Relaxed structures: Fm-3m TbN(100) on P4mm BaTiO3(100)

5 cells of TbN(100) on 4 of BaTiO3(100), with [031] along [010]; the film is strained by +3.9% and +2.3% in the plane and −1.2% along its normal. The learned potential PET-MAD placed the film on the substrate, for up to three pairs of terminations. DFT then relaxed up to 6 Å on each side of the interface, with the rest of the substrate held and the rest of the film rigid, and the same atoms of each slab alone.

The interface (20 Ba, 45 N, 60 O, 45 Tb and 20 Ti atoms), relaxed in r2SCAN+rVV10:
190
Lattice="7.9523 0 0 0 8.0758 0 0 0 53.76" pbc="T T F"
Ba 0.01 0.02 7.241
Ba 3.986 0.02 7.241
O 1.981 1.968 7.196
O 5.957 1.968 7.196
Ba 0.01 4.058 7.241
Ba 3.986 4.058 7.241
O 1.981 6.006 7.196
O 5.957 6.006 7.196
O 3.968 1.98 9.106
O 7.944 1.98 9.106
Ti 2.004 2.074 9.088
Ti 5.98 2.074 9.088
O 1.986 3.969 9.098
O 5.962 3.969 9.098
O 3.968 6.018 9.106
O 7.944 6.018 9.106
Ti 2.004 6.112 9.088
Ti 5.98 6.112 9.088
O 1.986 8.007 9.098
O 5.962 8.007 9.098
Ba 0.004 0.014 11.146
Ba 3.98 0.014 11.146
O 1.986 1.972 11.136
O 5.962 1.972 11.136
Ba 0.004 4.052 11.146
Ba 3.98 4.052 11.146
O 1.986 6.01 11.136
O 5.962 6.01 11.136
O 0 1.974 13.106
O 3.976 1.974 13.106
Ti 1.988 2.087 13.106
Ti 5.964 2.087 13.106
O 1.988 3.953 13.106
O 5.964 3.953 13.106
O 0 6.012 13.106
O 3.976 6.012 13.106
Ti 1.988 6.125 13.106
Ti 5.964 6.125 13.106
O 1.988 7.991 13.106
O 5.964 7.991 13.106
Ba 0 0.013 15.094
Ba 3.976 0.013 15.094
O 1.988 1.974 15.094
O 5.964 1.974 15.094
Ba 0 4.051 15.094
Ba 3.976 4.051 15.094
O 1.988 6.012 15.094
O 5.964 6.012 15.094
O 0 1.974 17.082
O 3.976 1.974 17.082
Ti 1.988 2.087 17.082
Ti 5.964 2.087 17.082
O 1.988 3.953 17.082
O 5.964 3.953 17.082
O 0 6.012 17.082
O 3.976 6.012 17.082
Ti 1.988 6.125 17.082
Ti 5.964 6.125 17.082
O 1.988 7.991 17.082
O 5.964 7.991 17.082
Ba 0 0.013 19.07
Ba 3.976 0.013 19.07
O 1.988 1.974 19.07
O 5.964 1.974 19.07
Ba 0 4.051 19.07
Ba 3.976 4.051 19.07
O 1.988 6.012 19.07
O 5.964 6.012 19.07
O 3.944 1.997 21.048
O 7.921 1.985 21.044
Ti 1.919 6.088 21.026
Ti 5.923 6.112 21.023
Ti 2.009 2.11 21.102
Ti 6.019 2.126 21.099
O 1.986 3.97 21.077
O 5.987 4 21.074
O 0.051 5.997 21.097
O 4.039 5.998 21.08
O 1.986 7.94 21.064
O 5.985 7.971 21.055
Ba 3.972 0.044 22.954
Ba 0 0.052 22.999
O 1.911 1.913 22.993
O 5.91 2.033 23.001
Ba 4.008 3.982 23.013
O 2.094 5.944 23.085
O 6.045 6.107 23.099
Ba 0.006 3.969 23.284
Ti 2.341 5.864 24.934
Ti 6.133 6.414 24.943
O 3.746 1.885 25.015
O 5.804 0.138 25.05
O 2.095 4.047 25.14
O 5.843 4.037 25.125
O 0.029 6.131 25.116
O 4.163 6.151 25.079
O 2.08 7.813 25.066
O 7.916 1.861 25.183
Ti 5.538 2.191 25.247
Ti 1.814 1.523 25.265
Tb 4.08 7.929 26.936
N 1.838 1.29 27.207
N 5.267 2.252 27.185
Tb 0.602 6.412 27.337
Tb 7.5 1.784 27.434
Tb 2.366 3.595 27.361
Tb 5.733 4.652 27.362
N 2.845 5.864 27.397
N 6.219 6.868 27.381
N 0.075 4.09 27.594
N 4.029 0.036 29.715
Tb 1.73 0.843 29.734
Tb 4.831 2.416 29.729
N 2.51 3.3 29.747
Tb 3.25 5.755 29.711
Tb 6.39 7.314 29.705
N 7.282 1.606 29.762
Tb 0.061 4.097 29.85
N 5.582 4.756 29.758
N 0.783 6.573 29.76
Tb 4.042 0.034 32.162
N 1.656 0.842 32.162
Tb 7.223 1.649 32.162
N 4.837 2.457 32.162
Tb 2.451 3.264 32.162
N 0.066 4.072 32.162
Tb 5.632 4.879 32.162
N 3.247 5.687 32.162
Tb 0.861 6.495 32.162
N 6.428 7.302 32.162
N 4.042 0.034 34.589
Tb 1.656 0.842 34.589
N 7.223 1.649 34.589
Tb 4.837 2.457 34.589
N 2.451 3.264 34.589
Tb 0.066 4.072 34.589
N 5.632 4.879 34.589
Tb 3.247 5.687 34.589
N 0.861 6.495 34.589
Tb 6.428 7.302 34.589
Tb 4.042 0.034 37.017
N 1.656 0.842 37.017
Tb 7.223 1.649 37.017
N 4.837 2.457 37.017
Tb 2.451 3.264 37.017
N 0.066 4.072 37.017
Tb 5.632 4.879 37.017
N 3.247 5.687 37.017
Tb 0.861 6.495 37.017
N 6.428 7.302 37.017
N 4.042 0.034 39.444
Tb 1.656 0.842 39.444
N 7.223 1.649 39.444
Tb 4.837 2.457 39.444
N 2.451 3.264 39.444
Tb 0.066 4.072 39.444
N 5.632 4.879 39.444
Tb 3.247 5.687 39.444
N 0.861 6.495 39.444
Tb 6.428 7.302 39.444
Tb 4.042 0.034 41.871
N 1.656 0.842 41.871
Tb 7.223 1.649 41.871
N 4.837 2.457 41.871
Tb 2.451 3.264 41.871
N 0.066 4.072 41.871
Tb 5.632 4.879 41.871
N 3.247 5.687 41.871
Tb 0.861 6.495 41.871
N 6.428 7.302 41.871
N 4.039 0.032 44.303
Tb 1.658 0.841 44.286
N 7.22 1.647 44.303
Tb 4.839 2.456 44.286
N 2.448 3.263 44.303
Tb 0.068 4.071 44.286
N 5.629 4.878 44.303
Tb 3.248 5.686 44.286
N 0.858 6.493 44.303
Tb 6.429 7.301 44.286
Tb 4.042 0.029 46.613
N 1.65 0.838 46.589
Tb 7.223 1.644 46.613
N 4.831 2.453 46.589
Tb 2.452 3.259 46.613
N 0.059 4.069 46.589
Tb 5.633 4.874 46.613
N 3.24 5.684 46.589
Tb 0.861 6.489 46.613
N 6.421 7.299 46.589

The strained slab of Fm-3m TbN(100) alone (45 N and 45 Tb atoms), relaxed in r2SCAN+rVV10:
90
Lattice="7.9523 0 0 0 8.0758 0 0 0 33.6" pbc="T T F"
Tb 4.034 0.007 7.165
N 1.649 0.85 7.208
Tb 7.214 1.621 7.165
N 4.83 2.463 7.208
Tb 2.443 3.236 7.166
N 0.058 4.081 7.208
Tb 5.625 4.852 7.165
N 3.239 5.694 7.208
Tb 0.854 6.466 7.165
N 6.42 7.31 7.208
N 4.034 0.019 9.489
Tb 1.648 0.82 9.515
N 7.215 1.634 9.489
Tb 4.829 2.436 9.515
N 2.444 3.249 9.489
Tb 0.058 4.051 9.515
N 5.625 4.864 9.489
Tb 3.239 5.667 9.515
N 0.854 6.48 9.489
Tb 6.42 7.282 9.515
Tb 4.035 0.018 11.945
N 1.649 0.826 11.945
Tb 7.215 1.633 11.945
N 4.83 2.441 11.945
Tb 2.444 3.249 11.945
N 0.058 4.056 11.945
Tb 5.625 4.864 11.945
N 3.239 5.671 11.945
Tb 0.854 6.479 11.945
N 6.42 7.286 11.945
N 4.035 0.018 14.373
Tb 1.649 0.826 14.373
N 7.215 1.633 14.373
Tb 4.83 2.441 14.373
N 2.444 3.249 14.373
Tb 0.058 4.056 14.373
N 5.625 4.864 14.373
Tb 3.239 5.671 14.373
N 0.854 6.479 14.373
Tb 6.42 7.286 14.373
Tb 4.035 0.018 16.8
N 1.649 0.826 16.8
Tb 7.215 1.633 16.8
N 4.83 2.441 16.8
Tb 2.444 3.249 16.8
N 0.058 4.056 16.8
Tb 5.625 4.864 16.8
N 3.239 5.671 16.8
Tb 0.854 6.479 16.8
N 6.42 7.286 16.8
N 4.035 0.018 19.227
Tb 1.649 0.826 19.227
N 7.215 1.633 19.227
Tb 4.83 2.441 19.227
N 2.444 3.249 19.227
Tb 0.058 4.056 19.227
N 5.625 4.864 19.227
Tb 3.239 5.671 19.227
N 0.854 6.479 19.227
Tb 6.42 7.286 19.227
Tb 4.035 0.018 21.655
N 1.649 0.826 21.655
Tb 7.215 1.633 21.655
N 4.83 2.441 21.655
Tb 2.444 3.249 21.655
N 0.058 4.056 21.655
Tb 5.625 4.864 21.655
N 3.239 5.671 21.655
Tb 0.854 6.479 21.655
N 6.42 7.286 21.655
N 4.032 0.017 24.086
Tb 1.651 0.825 24.07
N 7.213 1.632 24.086
Tb 4.832 2.44 24.07
N 2.441 3.247 24.086
Tb 0.06 4.055 24.07
N 5.622 4.862 24.086
Tb 3.241 5.67 24.07
N 0.851 6.477 24.086
Tb 6.422 7.286 24.07
Tb 4.035 0.013 26.396
N 1.643 0.823 26.373
Tb 7.216 1.628 26.396
N 4.824 2.438 26.373
Tb 2.445 3.243 26.396
N 0.052 4.053 26.373
Tb 5.626 4.859 26.396
N 3.233 5.668 26.373
Tb 0.854 6.474 26.396
N 6.414 7.283 26.373

The interface (20 Ba, 45 N, 60 O, 45 Tb and 20 Ti atoms), relaxed in r2SCAN+rVV10:
190
Lattice="7.9523 0 0 0 8.0758 0 0 0 53.76" pbc="T T F"
O 0.096 1.929 6.768
O 4.073 1.929 6.768
O 2.035 3.887 6.79
O 6.011 3.887 6.79
O 0.096 5.967 6.768
O 4.073 5.967 6.768
O 2.035 7.925 6.79
O 6.011 7.925 6.79
Ti 1.912 2.096 6.9
Ti 5.888 2.096 6.9
Ti 1.912 6.134 6.9
Ti 5.888 6.134 6.9
Ba 3.957 0.009 8.701
Ba 7.934 0.009 8.701
Ba 3.957 4.047 8.701
Ba 7.934 4.047 8.701
O 2.011 1.966 8.78
O 5.987 1.966 8.78
O 2.011 6.004 8.78
O 5.987 6.004 8.78
O 0.048 1.962 10.768
O 4.024 1.962 10.768
Ti 1.919 2.101 10.786
Ti 5.895 2.101 10.786
O 2.007 3.935 10.77
O 5.984 3.935 10.77
O 0.048 6 10.768
O 4.024 6 10.768
Ti 1.919 6.139 10.786
Ti 5.895 6.139 10.786
O 2.007 7.973 10.77
O 5.984 7.973 10.77
Ba 0 0.013 12.754
Ba 3.976 0.013 12.754
O 1.988 1.974 12.754
O 5.964 1.974 12.754
Ba 0 4.051 12.754
Ba 3.976 4.051 12.754
O 1.988 6.012 12.754
O 5.964 6.012 12.754
O 0 1.974 14.742
O 3.976 1.974 14.742
Ti 1.988 2.087 14.742
Ti 5.964 2.087 14.742
O 1.988 3.953 14.742
O 5.964 3.953 14.742
O 0 6.012 14.742
O 3.976 6.012 14.742
Ti 1.988 6.125 14.742
Ti 5.964 6.125 14.742
O 1.988 7.991 14.742
O 5.964 7.991 14.742
Ba 0 0.013 16.73
Ba 3.976 0.013 16.73
O 1.988 1.974 16.73
O 5.964 1.974 16.73
Ba 0 4.051 16.73
Ba 3.976 4.051 16.73
O 1.988 6.012 16.73
O 5.964 6.012 16.73
O 0 1.974 18.718
O 3.976 1.974 18.718
Ti 1.988 2.087 18.718
Ti 5.964 2.087 18.718
O 1.988 3.953 18.718
O 5.964 3.953 18.718
O 0 6.012 18.718
O 3.976 6.012 18.718
Ti 1.988 6.125 18.718
Ti 5.964 6.125 18.718
O 1.988 7.991 18.718
O 5.964 7.991 18.718
O 1.993 1.981 20.746
O 5.967 1.968 20.692
Ba 4.006 4.08 20.698
Ba 7.924 4.082 20.699
O 1.984 6.014 20.688
O 5.958 6.008 20.657
Ba 4.009 8.048 20.697
Ba 7.921 8.051 20.697
Ti 1.977 2.048 22.589
O 5.971 3.947 22.711
O 3.948 6.016 22.705
O 7.951 6.035 22.699
O 5.955 8.017 22.715
O 0.059 1.968 22.769
O 3.946 1.98 22.777
Ti 5.946 2.061 22.768
O 1.986 3.925 22.765
Ti 2.01 6.117 22.768
Ti 5.989 6.113 22.795
O 2 8.061 22.774
O 5.99 1.957 24.62
Ba 7.925 3.929 24.647
O 1.962 6.012 24.618
O 5.951 5.991 24.598
Ba 4.015 0.122 24.672
Ba 3.87 4.083 24.65
Ba 0.111 8.049 24.663
O 1.994 2.006 25.199
Tb 1.996 2.036 27.459
N 4.378 1.169 27.792
N 7.573 2.981 27.787
N 2.89 4.49 27.791
N 1.12 7.717 27.785
Tb 6.696 0.42 27.858
Tb 5.239 3.675 27.859
Tb 0.403 5.35 27.85
N 5.976 6.122 27.9
Tb 3.597 6.825 27.862
N 6.771 0.456 30.128
Tb 4.324 1.261 30.134
Tb 7.622 2.843 30.129
N 5.177 3.658 30.126
Tb 2.774 4.413 30.134
N 0.42 5.285 30.126
N 3.576 6.904 30.13
Tb 1.216 7.766 30.134
N 1.996 2.054 30.186
Tb 5.975 6.089 30.194
Tb 6.769 0.44 32.581
N 4.383 1.247 32.581
Tb 1.997 2.055 32.581
N 7.564 2.862 32.581
Tb 5.178 3.67 32.581
N 2.792 4.478 32.581
Tb 0.407 5.285 32.581
N 5.973 6.093 32.581
Tb 3.588 6.9 32.581
N 1.202 7.708 32.581
N 6.769 0.44 35.008
Tb 4.383 1.247 35.008
N 1.997 2.055 35.008
Tb 7.564 2.862 35.008
N 5.178 3.67 35.008
Tb 2.792 4.478 35.008
N 0.407 5.285 35.008
Tb 5.973 6.093 35.008
N 3.588 6.9 35.008
Tb 1.202 7.708 35.008
Tb 6.769 0.44 37.435
N 4.383 1.247 37.435
Tb 1.997 2.055 37.435
N 7.564 2.862 37.435
Tb 5.178 3.67 37.435
N 2.792 4.478 37.435
Tb 0.407 5.285 37.435
N 5.973 6.093 37.435
Tb 3.588 6.9 37.435
N 1.202 7.708 37.435
N 6.769 0.44 39.862
Tb 4.383 1.247 39.862
N 1.997 2.055 39.862
Tb 7.564 2.862 39.862
N 5.178 3.67 39.862
Tb 2.792 4.478 39.862
N 0.407 5.285 39.862
Tb 5.973 6.093 39.862
N 3.588 6.9 39.862
Tb 1.202 7.708 39.862
Tb 6.769 0.44 42.29
N 4.383 1.247 42.29
Tb 1.997 2.055 42.29
N 7.564 2.862 42.29
Tb 5.178 3.67 42.29
N 2.792 4.478 42.29
Tb 0.407 5.285 42.29
N 5.973 6.093 42.29
Tb 3.588 6.9 42.29
N 1.202 7.708 42.29
N 6.766 0.438 44.721
Tb 4.385 1.246 44.705
N 1.994 2.053 44.721
Tb 7.566 2.861 44.705
N 5.175 3.668 44.721
Tb 2.794 4.477 44.705
N 0.404 5.283 44.721
Tb 5.975 6.092 44.705
N 3.585 6.899 44.721
Tb 1.204 7.707 44.705
Tb 6.769 0.434 47.031
N 4.377 1.244 47.008
Tb 1.998 2.05 47.031
N 7.558 2.859 47.008
Tb 5.179 3.665 47.031
N 2.786 4.474 47.008
Tb 0.407 5.28 47.031
N 5.967 6.089 47.008
Tb 3.588 6.895 47.031
N 1.196 7.705 47.008
